Relaxed point defects in Bi2O6S (C2/c)

Each is one defect in a periodic cell, named by the atoms that it adds and removes. Nearby atoms may have rearranged, and its site needn't be the most stable one. Unless it was free, the lattice is the bulk crystal's, which may come from another functional.

One Bi vacancy (Bi23O72S12, net moment 1 μB), relaxed in r2SCAN:
107
Lattice="4.7685 -6.3454 7.8437 9.5371 0 15.6875 -14.2253 12.6907 0.0091" pbc="T T T"
Bi -12.058 10.604 0.626
Bi -4.934 4.278 0.698
S -7.846 6.513 1.904
S -0.567 0.22 1.975
O -6.657 5.664 2.153
O 0.642 -0.576 2.256
O -4.465 4.149 2.922
O -8.069 7.329 3.128
O -11.499 10.524 3.084
O -0.851 1.077 3.163
Bi -3.361 2.196 3.263
Bi -10.456 8.488 3.39
Bi 1.048 -2.116 4.636
O -5.125 6.328 4.729
O -1.312 3.149 4.793
O -8.699 9.509 4.753
O 1.954 0.071 4.944
O -2.949 4.72 5.566
O -10.023 11.318 5.625
S -1.694 4.038 5.924
O -7.614 6.681 6.002
S -8.911 10.372 5.953
O -0.623 0.613 6.169
O -5.66 4.29 6.79
O 1.601 -1.994 6.945
O 1.329 2.294 6.896
O -1.932 3.182 7.113
O -9.284 9.546 7.097
Bi 2.588 -0.057 7.23
Bi 2.707 -4.211 7.314
Bi -4.571 6.335 7.292
O 4.4 -5.267 8.646
O -2.8 1.07 8.614
Bi -0.229 2.196 8.555
O -2.71 5.298 8.636
O 4.417 -0.949 8.684
O 0.887 -0.105 8.813
O -5.958 5.91 8.936
O -4.094 7.757 9.405
O 2.959 1.569 9.544
O -4.119 3.531 9.487
O -6.604 8.863 9.454
O 3.065 -2.696 9.606
S -2.993 4.428 9.799
S 4.227 -1.809 9.89
O 5.458 -2.523 10.205
O -1.763 3.695 10.162
O -6.701 8.363 10.676
O 0.359 2.031 10.881
O 3.877 -0.927 11.038
O -3.373 5.292 10.952
Bi 1.402 0.042 11.095
Bi 1.435 4.315 11.098
Bi -5.664 6.188 11.083
Bi -5.854 10.723 11.248
Bi -1.367 1.932 12.405
Bi -1.334 6.394 12.435
Bi 5.782 0.078 12.509
Bi 5.617 -4.37 12.575
O 3.148 1.12 12.562
O -3.696 7.366 12.626
O 6.869 -1.87 12.846
O -0.133 4.465 12.761
O 1.917 2.932 13.506
O -5.396 8.854 13.464
S -4.083 8.249 13.736
S 2.998 1.931 13.777
O -3.026 9.236 13.993
O 4.182 -1.379 14.058
O 4.271 2.609 14.089
O -2.882 4.755 14.076
O -0.554 2.084 14.46
O -1.027 6.696 14.631
O 6.36 0.091 14.844
Bi 0.329 3.965 14.827
O 2.614 1.071 14.906
O 2.629 5.301 14.864
O -4.495 11.624 14.883
O -4.224 7.404 14.978
Bi 7.267 -2.073 15.105
Bi -2.563 6.568 16.275
Bi 4.624 0.099 16.402
O 2.073 3.201 16.439
O 9.219 -3.138 16.485
O -1.565 8.463 16.605
O 5.551 -2.16 16.672
O 5.681 2.081 16.733
O 0.466 5.727 17.31
O 7.782 -0.646 17.42
S 1.781 2.323 17.605
S 8.954 -3.993 17.656
O 10.143 -4.853 17.907
O 3.02 1.581 17.944
O 5.212 -0.02 18.608
O 1.388 3.155 18.753
O -1.999 6.347 18.81
O 8.747 -3.149 18.851
Bi 3.373 4.256 20.213
O 0.614 5.19 20.345
O 7.979 -1.034 20.374
O 4.416 2.227 20.504
O 11.661 -4.091 20.626
O 6.535 0.684 21.256
O -0.485 7.088 21.322
S 7.69 -0.182 21.546
S 0.586 6.099 21.547
Bi 4.931 2.198 22.806
